Relaxed structures: amorphous SiO2/HfO2 with an oxide layer of 75% Nb and 25% Ra

Each slab has the added oxide between SiO2 below and HfO2 above. Learned potentials melted, quenched and relaxed it. DFT then relaxed only its middle, for up to 12 steps.

A slab (Hf24Nb6O113Ra2Si24), relaxed in r2SCAN:
169
Lattice="10.5 0 0 0 10.5 0 0 0 30" pbc="T T F"
O 8.882 0.385 5.013
O 0.942 1.291 5.107
O 3.593 0.827 5.24
O 0.524 9.231 5.236
O 6.196 0.616 5.326
O 0.556 6.672 5.468
Si 10.387 0.167 5.593
O 2.601 3.229 5.749
Si 2.325 1.642 5.85
O 7.774 2.646 5.806
Si 7.65 1.052 5.859
O 9.667 4.363 5.965
O 2.803 8.039 5.972
Si 1.197 8.036 6.089
Si 4.857 0.524 6.224
O 7.023 5.058 6.229
O 5.389 7.23 6.155
Si 0.125 5.529 6.534
Si 8.195 3.984 6.585
O 4.294 5.002 6.56
Si 5.708 5.776 6.817
Si 4.173 8.086 6.833
O 4.696 9.592 6.925
Si 2.924 4.26 6.964
O 10.269 0.291 7.204
O 1.544 5.079 7.194
O 7.701 0.554 7.411
O 2.305 1.253 7.453
O 4.858 1.587 7.482
O 9.619 6.216 7.628
O 0.794 8.129 7.686
O 8.791 8.791 8.108
Si 8.999 10.402 8.114
O 8.339 3.732 8.182
O 3.883 7.493 8.327
Si 3.509 1.893 8.359
O 3.242 3.494 8.369
O 5.988 5.991 8.405
Si 9.894 7.629 8.364
O 9.159 0.236 9.659
Si 8.628 3.454 9.744
O 3.613 1.245 9.792
Si 3.413 7.706 9.845
O 10.017 2.616 9.886
Si 5.739 6.033 9.998
O 10.15 7.366 9.992
O 2.123 6.807 10.064
O 3.143 9.226 10.319
O 1.164 0.505 10.398
O 7.319 2.707 10.407
O 5.359 4.501 10.4
Si 10.188 1.134 10.497
O 8.875 4.787 10.614
O 4.653 7.051 10.621
Si 2.729 0.226 10.682
O 7.061 6.532 10.793
Si 0.834 6.852 11.035
Si 6.18 3.453 11.323
O 0.737 5.309 11.617
Si 7.947 5.542 11.705
O 2.566 3.336 11.916
O 9.658 1.099 12.018
O 5.147 2.452 12.035
O 3.132 0.707 12.168
O 1.14 7.803 12.333
O 6.998 4.392 12.391
Si 3.61 2.23 12.51
Si 1.726 4.534 12.659
O 8.678 6.375 12.873
O 2.69 5.625 13.338
Nb 9.824 0.428 13.763
O 0.905 3.817 13.915
O 9.392 9.059 13.945
O 3.947 8.089 13.972
O 3.524 2.34 14.117
Hf 2.051 7.343 14.097
O 0.975 0.975 14.339
Nb 8.761 7.372 14.506
O 0.179 6.37 14.605
O 8.573 1.17 14.717
O 6.959 7.668 14.675
O 8.561 3.876 14.988
Nb 4.917 7.254 15.322
Nb 2.098 2.275 15.368
Nb 10.194 4.596 15.369
O 1.544 8.784 15.621
O 5.556 5.398 15.822
O 3.294 6.487 15.945
O 8.565 6.029 16.081
O 0.234 2.848 16.196
O 2.641 3.811 16.258
O 9.534 8.134 16.443
Ra 7.076 10.327 16.413
O 2.786 1.001 16.487
Hf 7.159 4.361 16.486
O 6.503 2.498 16.683
O 5.238 8.371 16.706
O 10.268 0.286 17.076
O 0.061 5.321 17.137
Nb 0.693 9.164 17.17
Hf 3.938 4.838 17.33
Si 9.653 6.718 17.402
Hf 9.905 2.188 17.926
O 8.456 3.787 18.079
O 5.917 4.606 18.215
O 0.49 7.451 18.273
O 4.031 2.934 18.434
Hf 3.245 1.058 18.457
O 8.464 6.837 18.529
O 1.989 9.73 18.537
O 5.191 0.623 18.568
O 8.185 1.133 18.568
Hf 6.046 2.485 18.649
O 1.307 2.083 18.677
O 3.101 5.868 18.734
Ra 5.385 7.666 19.271
O 9.795 9.347 19.617
O 9.762 2.73 20.066
Hf 8.424 4.389 20.105
O 10.093 5.563 20.228
Hf 1.679 6.16 20.201
Hf 8.759 0.425 20.351
Hf 9.105 7.505 20.374
O 2.787 0.852 20.482
O 6.988 2.797 20.486
O 2.9 7.89 20.488
Hf 1.335 9.448 20.51
Hf 1.2 2.395 20.665
O 2.204 4.224 20.704
O 7.34 6.066 20.691
O 7.367 9.467 20.672
O 0.238 0.607 21.096
O 0.478 7.719 21.11
O 4.736 6.039 21.734
O 4.693 2.553 21.819
O 4.767 9.529 21.773
O 8.243 4.202 22.239
O 8.141 0.878 22.272
Hf 3.702 4.298 22.337
O 8.257 7.758 22.279
Hf 3.802 0.782 22.388
O 2.292 2.454 22.442
O 2.311 6.095 22.363
Hf 3.751 7.792 22.406
O 2.3 9.561 22.398
Hf 6.678 2.543 22.649
Hf 6.677 6.046 22.648
Hf 6.677 9.544 22.652
O 5.787 0.794 23.274
O 10.262 2.534 23.305
O 5.789 4.294 23.267
O 10.262 6.039 23.308
O 5.787 7.794 23.275
O 10.261 9.538 23.317
Hf 9.199 0.792 24.021
Hf 9.201 4.292 24.008
Hf 9.199 7.792 24.017
O 2.84 0.79 24.194
Hf 1.513 2.539 24.241
O 2.842 4.294 24.193
Hf 1.514 6.04 24.243
O 2.844 7.792 24.205
Hf 1.514 9.538 24.247
O 7.985 2.542 24.368
O 7.983 6.036 24.364
O 7.983 9.538 24.374
O 0.474 0.792 25.09
O 0.474 4.287 25.081
O 0.473 7.786 25.088

A slab (Hf24Nb6O113Ra2Si24), relaxed in r2SCAN:
169
Lattice="10.5 0 0 0 10.5 0 0 0 30" pbc="T T F"
O 8.595 2.858 5.341
O 0.786 3.398 5.517
O 10.207 0.818 5.605
O 5.875 2.416 5.662
O 2.65 5.409 5.679
O 3.262 2.797 5.816
Si 10.053 2.413 5.943
O 3.583 8.041 5.889
O 1.741 9.798 5.881
O 4.184 0.282 6.101
Si 7.246 3.088 6.242
Si 2.167 3.931 6.22
Si 4.482 1.883 6.346
O 9.866 8.601 6.299
Si 0.245 10.005 6.415
O 7.181 4.684 6.525
O 5.073 6.066 6.453
Si 3.532 6.531 6.493
O 7.477 7.368 6.491
Si 3.209 9.513 6.477
Si 6.567 6.095 7.028
Si 8.673 8.107 7.323
O 10.048 2.59 7.553
O 7.49 2.323 7.651
O 4.572 2.184 7.935
O 2.063 4.099 7.855
O 2.935 6.519 8.014
O 0.291 10.341 8.005
O 3.147 9.309 8.079
O 8.343 9.506 8.118
Si 8.811 2.454 8.573
O 6.499 6.269 8.649
O 8.938 7.068 8.592
Si 2.335 5.307 8.925
Si 9.527 10.202 9.015
O 5.929 0.056 9.071
Si 4.875 1.312 9.284
O 8.965 1.142 9.474
O 8.644 3.721 9.536
Si 7.658 6.864 9.617
O 1.02 5.782 9.728
Si 3.259 9.487 9.661
O 3.5 0.596 9.804
O 3.454 4.825 9.998
O 7.144 8.284 10.226
O 4.552 8.668 10.207
Si 5.995 9.411 10.262
O 10.025 9.576 10.402
O 5.382 2.084 10.645
O 2.013 9.008 10.557
O 8.009 5.863 10.819
Si 8.634 4.373 11.006
Si 0.678 5.684 11.317
Si 0.832 9.806 11.343
O 10.155 4.463 11.546
O 1.375 0.8 11.598
O 2.72 2.956 11.649
Si 3.227 4.471 11.561
O 6.123 10.258 11.65
O 10.485 7.005 11.871
Si 5.448 1.196 12.04
O 7.831 3.536 12.092
O 2.043 5.429 12.127
Si 2.461 1.61 12.48
O 4.492 4.736 12.502
O 3.95 0.898 12.669
O 0.396 9.311 12.808
O 6.274 1.891 13.222
Si 10.166 7.92 13.156
O 8.564 8.097 13.204
Si 7.319 3.093 13.564
O 5.894 6.825 13.777
O 1.864 1.884 13.952
O 2.76 9.325 14.189
O 6.572 4.33 14.285
Nb 7.043 8.104 14.321
Nb 4.778 5.138 14.354
O 5.968 9.678 14.431
O 8.502 2.645 14.564
O 0.233 7.376 14.567
O 3.549 6.465 15.018
O 3.851 3.586 15.053
Nb 4.227 9.963 15.099
O 1.122 4.509 15.266
Hf 1.892 8.018 15.513
Nb 1.68 2.892 15.58
O 8.383 0.006 15.739
O 4.25 1.075 15.936
O 7.536 7.558 15.944
Nb 8.617 1.633 16.313
O 0.017 2.234 16.313
Ra 9.185 5.328 16.313
O 5.296 5.199 16.37
O 4.126 8.613 16.375
O 6.829 2.512 16.623
O 1.383 9.41 16.749
Hf 4.846 2.893 16.848
Nb 4.109 6.477 17.118
O 2.115 6.767 17.09
O 2.669 2.778 17.277
Ra 6.777 9.438 17.916
O 8.305 1.167 18.261
O 3.445 5.236 18.385
O 5.171 7.326 18.409
O 5.41 1.289 18.502
O 5.476 3.873 18.545
O 8.477 4.007 18.452
O 0.294 0.839 18.727
O 0.157 7.728 18.723
O 0.706 4.381 18.832
Hf 1.355 9.54 18.751
Hf 7.073 2.67 19.003
Hf 1.608 2.4 19.073
O 2.735 0.499 19.249
Hf 1.681 6.231 19.178
O 2.712 8.163 19.373
O 8.399 9.503 20.048
O 8.479 6.121 20.081
Hf 9.454 0.759 20.247
Hf 4.411 0.998 20.209
O 3.197 2.813 20.198
Hf 9.538 4.376 20.177
Hf 4.454 4.458 20.235
Hf 4.412 7.658 20.331
Hf 9.454 7.78 20.349
O 8.395 2.533 20.545
O 3.091 6.004 20.641
O 5.216 9.582 20.552
O 0.418 2.539 20.718
O 0.407 9.598 20.708
O 5.719 2.623 20.75
O 0.404 6.108 20.784
O 5.647 6.066 20.763
O 4.481 0.831 22.392
O 9.732 0.837 22.386
O 4.478 4.335 22.389
O 9.726 4.337 22.387
O 4.48 7.835 22.392
O 9.729 7.829 22.389
O 1.757 0.83 22.588
O 7.009 0.831 22.578
O 1.755 4.332 22.592
O 7.005 4.332 22.58
O 1.757 7.825 22.59
O 7.007 7.832 22.58
Hf 0.642 2.581 22.873
Hf 5.891 2.581 22.87
Hf 0.641 6.078 22.879
Hf 5.891 6.081 22.869
Hf 0.644 9.579 22.873
Hf 5.89 9.582 22.874
Hf 3.228 0.829 23.977
Hf 8.478 0.831 23.969
Hf 3.229 4.329 23.978
Hf 8.475 4.331 23.971
Hf 3.228 7.828 23.979
Hf 8.476 7.83 23.971
O 4.521 2.58 24.343
O 9.769 2.583 24.342
O 4.524 6.081 24.346
O 4.522 9.583 24.349
O 9.77 9.584 24.34
O 2.08 2.58 24.404
O 7.328 2.581 24.397
O 2.082 6.079 24.41
O 7.329 6.082 24.395
O 9.77 6.08 24.351
O 2.08 9.577 24.402
O 7.329 9.582 24.397

A slab (Hf24Nb6O113Ra2Si24), relaxed in r2SCAN:
169
Lattice="10.5 0 0 0 10.5 0 0 0 30" pbc="T T F"
O 2.804 2.815 5.34
O 8.186 3.61 5.322
O 5.684 2.677 5.488
O 4.209 0.537 5.551
O 9.304 6.249 5.578
O 7.726 0.898 5.705
O 0.268 4.088 5.661
O 0.856 7.983 5.763
Si 4.201 2.12 5.913
Si 7.235 2.443 5.996
Si 9.264 4.665 5.995
O 8.827 8.846 6.004
O 6.186 9.282 5.984
O 3.549 8.567 6.071
Si 1.425 3.113 6.232
Si 9.853 7.605 6.314
Si 4.667 9.713 6.372
Si 7.643 9.903 6.397
O 0.707 1.694 6.626
Si 2.077 8.446 6.746
O 1.689 9.894 7.351
O 4.124 2.274 7.519
O 8.797 4.752 7.549
O 7.365 2.613 7.618
O 1.978 3.761 7.617
Si 0.971 0.713 7.909
O 10.065 7.369 7.941
O 2.145 7.383 7.979
O 4.688 10.034 7.96
O 7.71 10.076 8.008
Si 2.926 2.761 8.486
Si 7.881 3.848 8.536
O 10.11 0.345 8.671
O 1.993 1.491 8.916
Si 0.854 7.152 8.944
O 6.6 4.577 9.161
Si 8.641 10.463 9.256
Si 4.7 10.056 9.548
O 8.902 3.424 9.704
O 3.53 3.62 9.677
O 0.914 5.715 9.692
O 4.674 1.069 10.134
O 7.884 1.091 10.156
O 0.814 8.221 10.182
O 3.439 9.293 10.249
O 5.989 9.334 10.248
O 8.798 9.235 10.295
O 6.17 6.773 10.369
Si 6.474 5.229 10.637
Si 3.757 3.969 11.233
Si 8.983 3.857 11.263
Si 1.065 5.306 11.279
Si 6.064 8.074 11.276
O 5.235 4.588 11.428
O 7.89 5.062 11.423
O 0.014 4.144 11.597
Si 4.625 1.34 11.746
Si 7.683 1.377 11.745
O 2.584 4.961 11.655
Si 0.781 8.094 11.813
Si 3.534 9.128 11.877
Si 8.622 9.173 11.906
O 3.689 2.589 12.055
O 6.152 1.594 12.206
O 8.522 2.649 12.215
O 0.665 6.553 12.195
O 4.715 8.043 12.19
O 7.367 8.2 12.225
O 4.067 0.027 12.514
O 2.112 8.736 12.453
O 10.028 8.791 12.532
O 8.211 0.092 12.56
O 4.179 4.631 14.471
O 0.752 4.112 14.642
Ra 6.05 9.933 14.944
O 6.142 7.083 15.026
O 3.69 1.867 15.056
O 3.76 8.169 15.276
Nb 4.569 6.255 15.379
O 6.404 2.272 15.86
Nb 4.806 3.251 15.895
O 9.052 8.809 15.911
Nb 0.151 3.967 16.245
O 8.75 3.984 16.18
O 8.97 1.033 16.435
O 5.413 5.064 16.592
Hf 2.782 1.161 16.707
O 4.225 10.253 16.806
O 1.714 9.805 16.858
O 3.324 6.541 16.976
O 1.151 2.49 17.097
Nb 3.245 8.634 17.069
O 0.636 5.512 17.2
Ra 7.761 6.459 17.186
Nb 8.909 9.881 17.29
Hf 7.871 2.554 17.369
O 3.878 2.737 17.395
O 7.035 9.379 17.455
O 6.523 3.616 18.325
Hf 2.15 5.904 18.516
O 1.951 7.933 18.565
O 9.458 3.252 18.686
O 4.554 8.448 18.677
O 9.685 8.605 18.732
O 7.672 0.895 18.767
O 2.31 0.808 18.867
O 10.225 0.702 19.117
O 3.807 4.724 19.094
O 5.111 0.703 19.177
Hf 0.914 2.388 19.209
Nb 6.392 9.804 19.336
Hf 1.043 9.596 19.404
O 7.064 7.959 19.642
O 1.145 4.415 19.665
O 7.796 5.466 19.885
Hf 6.143 4.272 20.095
Hf 3.706 0.84 20.53
Hf 9.366 4.459 20.477
Hf 8.704 1.264 20.552
O 2.504 6.393 20.566
Hf 3.948 7.821 20.556
Hf 8.842 8.035 20.582
O 2.365 2.422 20.721
O 2.624 9.54 20.674
O 7.688 2.994 20.791
Hf 3.032 4.329 20.83
O 7.763 9.972 20.799
O 4.876 2.902 21.03
O 5.133 6.086 21.039
O 10.035 6.33 20.998
O 10.284 2.578 21.057
O 10.374 9.457 21.061
O 5.14 9.581 21.056
O 3.868 0.946 22.693
O 9.119 0.94 22.693
O 3.865 4.435 22.689
O 9.115 4.443 22.693
O 3.87 7.941 22.689
O 9.118 7.939 22.694
O 1.145 0.94 22.891
O 6.398 0.94 22.884
O 1.143 4.441 22.889
O 6.393 4.438 22.887
O 1.146 7.939 22.883
O 6.396 7.941 22.89
Hf 0.031 2.689 23.177
Hf 5.279 2.688 23.177
Hf 0.029 6.19 23.177
Hf 5.282 6.189 23.172
Hf 0.032 9.689 23.177
Hf 5.284 9.691 23.174
Hf 2.617 0.939 24.278
Hf 7.867 0.939 24.277
Hf 2.617 4.438 24.276
Hf 7.864 4.439 24.277
Hf 2.618 7.938 24.272
Hf 7.868 7.939 24.28
O 9.159 2.692 24.648
O 3.912 6.188 24.643
O 3.912 9.691 24.644
O 1.469 2.69 24.704
O 3.91 2.691 24.652
O 6.718 2.689 24.703
O 1.47 6.192 24.702
O 6.719 6.189 24.701
O 9.161 6.191 24.652
O 1.471 9.687 24.703
O 6.72 9.693 24.705
O 9.162 9.689 24.65

A slab (Hf24Nb6O113Ra2Si24), relaxed in r2SCAN:
169
Lattice="10.5 0 0 0 10.5 0 0 0 30" pbc="T T F"
O 7.322 1.73 5.393
O 6.641 9.567 5.472
O 9.236 10.458 5.501
O 0.609 8.67 5.617
O 7.77 4.581 5.71
O 7.495 7.1 5.659
Si 7.697 0.242 5.945
O 1.306 0.767 5.861
O 10.034 6.24 5.924
O 2.22 6.694 6.118
O 4.83 7.526 6.06
Si 6.352 8.117 6.204
Si 0.179 10.134 6.156
O 3.028 2.708 6.331
Si 7.357 3.101 6.299
Si 8.454 5.959 6.301
O 4.219 4.967 6.421
Si 0.727 7.261 6.418
Si 3.73 6.478 6.685
O 5.844 3.1 6.916
Si 1.938 1.7 7.033
Si 4.263 3.494 7.087
O 8.655 2.882 7.228
O 7.672 0.173 7.579
O 0.671 2.4 7.834
O 6.643 8.289 7.787
O 0.143 10.117 7.786
O 8.443 6.073 7.934
O 0.541 7.594 8.019
O 2.887 0.908 8.12
O 3.634 6.554 8.282
Si 9.725 2.888 8.415
Si 7.491 9.409 8.588
O 3.903 3.24 8.68
O 8.911 8.772 8.923
Si 0.024 8.908 8.867
O 10.012 4.357 9.05
O 5.137 1.107 9.247
Si 3.668 1.735 9.256
Si 8.955 5.506 9.364
O 9.225 2.074 9.752
Si 4.186 6.813 9.79
O 5.753 6.423 9.992
O 6.798 9.786 9.966
O 7.7 4.798 10.149
O 9.762 6.491 10.328
O 4.128 8.327 10.424
O 0.493 8.813 10.409
Si 5.988 0.566 10.472
O 2.931 1.583 10.682
O 3.303 5.844 10.735
O 6.948 1.709 11.005
Si 6.53 5.459 11.053
Si 8.521 1.972 11.206
Si 10.028 7.768 11.275
O 8.555 8.422 11.472
O 4.99 0.063 11.62
O 5.379 4.47 11.662
Si 4.662 8.998 11.81
O 9.206 0.707 11.978
Si 3.813 4.929 11.968
O 2.816 3.681 12.094
Si 2.545 2.1 12.171
O 7.262 6.251 12.28
O 8.433 3.11 12.402
O 0.996 1.762 12.503
O 6 8.403 12.503
Si 7.529 7.85 12.566
O 0.122 7.343 12.707
O 3.473 8.952 12.913
Si 10.357 0.777 13.133
O 3.802 5.786 13.326
O 3.334 1.502 13.48
O 0.32 9.913 13.754
O 8.26 8.217 13.955
Nb 8.054 2.511 14.22
O 9.642 1.568 14.422
Nb 10.344 7.98 14.536
O 6.714 1.397 14.844
Nb 3.36 8.877 14.768
O 2.904 3.828 14.893
O 1.782 7.918 14.989
Nb 2.885 2.035 15.301
Nb 3.898 5.454 15.26
O 4.371 7.396 15.298
O 8.074 3.803 15.452
O 9.765 6.648 15.47
O 4.988 9.849 15.577
O 5.581 4.876 15.711
O 2.501 10.392 15.679
Ra 6.884 7.547 16.013
O 1.197 2.048 16.108
O 10.163 9.199 16.474
Nb 6.052 0.518 16.662
O 4.121 2.01 16.68
Hf 0.9 0.246 16.852
O 3.044 5.715 16.851
O 7.502 9.988 17.147
Hf 6.874 4.094 17.167
O 6.685 2.111 17.463
O 7.924 5.727 17.513
O 4.956 0.226 18.365
O 2.297 0.323 18.422
O 5.32 4.597 18.426
Hf 9.256 9.024 18.417
O 10.18 0.347 18.538
O 4.965 7.542 18.625
O 0.022 4.105 18.732
O 10.105 7.272 18.719
O 2.425 7.655 18.678
O 2.849 3.845 18.804
Hf 3.559 5.849 18.797
Hf 3.749 2.083 18.901
Hf 9.09 5.394 19.114
Hf 3.678 9.197 19.148
O 7.749 3.697 19.172
O 7.589 8.696 19.416
Ra 7.496 0.988 20
Hf 0.946 0.481 20.25
Hf 1.225 3.857 20.214
Hf 1.044 7.47 20.237
Hf 6.211 7.557 20.24
Hf 6.177 4.308 20.258
O 2.18 5.743 20.308
O 2.34 1.994 20.35
O 5.104 2.477 20.381
O 7.456 5.942 20.353
O 10.128 9.247 20.536
O 2.203 9.303 20.549
O 4.854 5.835 20.678
O 4.936 9.137 20.716
O 10.274 2.158 20.755
O 10.235 5.759 20.794
O 0.891 0.508 22.37
O 6.14 0.508 22.36
O 0.89 4.006 22.367
O 6.138 4.011 22.36
O 0.891 7.512 22.366
O 6.139 7.508 22.358
O 3.612 0.512 22.553
O 8.865 0.509 22.56
O 3.609 4.009 22.552
O 8.864 4.01 22.56
O 3.613 7.51 22.56
O 8.862 7.512 22.555
Hf 4.729 2.261 22.839
Hf 4.726 5.759 22.842
Hf 9.976 5.762 22.845
Hf 4.729 9.261 22.84
Hf 9.98 2.26 22.852
Hf 9.981 9.259 22.851
Hf 7.393 0.508 23.946
Hf 2.142 4.008 23.95
Hf 7.39 4.009 23.946
Hf 7.389 7.509 23.945
Hf 2.147 0.509 23.951
Hf 2.142 7.509 23.95
O 0.848 2.26 24.328
O 6.096 2.262 24.313
O 0.845 5.763 24.318
O 6.092 5.76 24.317
O 0.851 9.258 24.325
O 6.097 9.26 24.314
O 3.292 2.259 24.369
O 8.537 2.259 24.373
O 3.287 5.755 24.37
O 8.535 5.762 24.369
O 3.293 9.262 24.369
O 8.539 9.257 24.373

A slab (Hf24Nb6O113Ra2Si24), relaxed in r2SCAN:
169
Lattice="10.5 0 0 0 10.5 0 0 0 30" pbc="T T F"
O 2.17 0.05 5.34
O 9.89 1.242 5.299
O 4.675 0.869 5.365
O 7.197 1.579 5.542
O 4.207 8.718 5.701
O 5.341 3.475 5.82
Si 0.76 0.581 5.992
Si 3.661 10.243 5.97
Si 5.706 1.906 6.085
O 4.379 6.017 6.079
O 2.787 3.875 6.181
Si 8.631 1.666 6.292
Si 4.265 4.461 6.534
Si 4.683 7.5 6.692
O 0.191 9.733 6.699
O 0.354 4.46 6.85
O 1.183 1.843 6.917
O 8.65 3.185 6.881
O 6.298 7.531 6.953
Si 1.56 3.396 7.129
O 8.454 5.859 7.256
O 8.646 0.603 7.535
Si 9.352 4.511 7.485
O 3.704 10.429 7.595
O 5.608 1.663 7.702
Si 7.62 7.162 7.84
O 8.622 8.437 7.837
Si 9.533 9.768 7.841
O 3.813 7.754 8.047
O 4.452 4.374 8.158
Si 4.726 0.668 8.625
O 2.054 3.38 8.674
O 9.582 4.357 9.081
O 10.325 9.796 9.195
Si 3.278 4.293 9.286
O 7.12 6.972 9.382
O 2.749 5.807 9.472
Si 3.368 7.297 9.535
O 5.977 0.051 9.579
O 3.577 1.215 9.67
O 0.054 6.652 10.001
O 2.177 8.144 10.242
Si 10.068 5.151 10.365
O 4.696 7.406 10.426
O 3.939 3.862 10.69
Si 6.268 7.34 10.725
Si 10.187 10.154 10.74
O 8.589 0.146 10.894
O 1.034 0.552 10.923
Si 6.946 10.383 10.911
Si 2.662 0.804 10.991
Si 0.886 7.571 11.062
O 0.733 4.369 11.187
O 6.703 8.813 11.347
O 8.834 5.336 11.353
O 10.446 8.791 11.585
O 3.584 10.122 11.608
O 6.447 6.137 11.792
O 7.07 3.456 11.874
O 2.624 2.064 11.995
O 6.333 0.86 12.125
Si 3.543 3.35 12.182
Si 7.525 4.99 12.18
O 1.258 6.633 12.344
Si 1.187 5.021 12.62
Si 6.384 2.377 12.891
O 4.846 2.911 13.032
O 2.681 4.481 12.978
Nb 4.511 9.788 13.288
O 4.469 8.071 13.486
O 0.084 4.626 13.726
O 7.876 5.107 13.742
O 3.073 0.117 14.166
O 7.064 2.372 14.333
Si 9.288 5.19 14.569
O 1.923 8.412 14.635
O 9.54 6.764 14.78
O 5.74 10.211 14.763
O 0.345 10.197 15.238
Nb 0.563 7.664 15.591
Ra 4.402 6.34 15.837
O 9.028 4.277 15.872
Nb 2.297 10.125 15.855
O 1.455 6.184 16.002
Hf 7.623 2.855 16.219
O 3.403 3.846 16.283
O 3.8 0.959 16.424
O 8.922 1.319 16.437
O 3.808 8.999 16.462
Nb 5.426 10.003 16.639
O 9.297 8.652 16.65
O 6.022 3.952 16.834
O 6.416 8.429 16.943
Nb 10.003 10.461 16.909
O 6.219 1.352 16.976
O 1.3 8.718 17.121
O 1.343 0.787 17.171
Nb 4.341 2.645 17.177
Ra 1.3 4.654 18.117
Hf 8.033 8.063 18.122
O 7.683 6.167 18.518
O 2.942 2.479 18.576
O 7.849 2.895 18.553
O 4.947 5.822 18.629
O 7.979 10.136 18.592
O 10.086 6.944 18.701
O 5.204 10.289 18.683
O 0.075 2.553 18.944
O 10.457 10.081 18.899
O 5.31 2.832 18.989
Hf 6.528 4.61 19.01
Hf 1.155 8.223 19.145
Hf 6.718 1.2 19.154
Hf 1.472 1.113 19.348
O 2.52 6.91 19.324
O 2.498 9.738 19.419
O 8.171 8.172 20.231
Hf 9.298 2.955 20.392
Hf 4.07 6.239 20.363
Hf 9.154 6.277 20.431
Hf 4.181 10.006 20.445
Hf 3.926 2.962 20.518
O 2.865 4.567 20.482
O 8.007 4.603 20.496
Hf 9.165 9.981 20.5
O 8.108 1.23 20.642
O 2.874 1.255 20.82
O 10.478 4.718 20.833
O 4.915 8.153 20.841
O 5.479 1.101 20.89
O 5.433 4.625 20.888
O 0.175 8.277 20.933
O 0.138 1.073 20.966
O 4.194 2.909 22.566
O 9.445 2.903 22.562
O 4.187 6.418 22.57
O 9.439 6.413 22.563
O 4.185 9.916 22.567
O 9.435 9.914 22.561
O 1.472 2.91 22.755
O 6.722 2.911 22.754
O 1.465 6.413 22.762
O 6.714 6.414 22.764
O 1.463 9.914 22.761
O 6.713 9.912 22.763
Hf 0.351 1.163 23.047
Hf 5.601 1.163 23.05
Hf 0.356 4.658 23.045
Hf 0.35 8.164 23.047
Hf 5.605 4.66 23.051
Hf 5.598 8.164 23.055
Hf 2.938 2.911 24.149
Hf 8.189 2.908 24.145
Hf 8.189 6.411 24.148
Hf 8.186 9.911 24.148
Hf 2.936 6.413 24.152
Hf 2.934 9.914 24.151
O 4.229 1.163 24.524
O 9.479 1.158 24.52
O 4.233 4.662 24.52
O 9.483 4.657 24.514
O 4.227 8.168 24.527
O 9.479 8.163 24.518
O 1.786 1.166 24.576
O 7.039 1.164 24.575
O 1.792 4.66 24.575
O 7.044 4.659 24.575
O 1.787 8.163 24.575
O 7.039 8.162 24.578
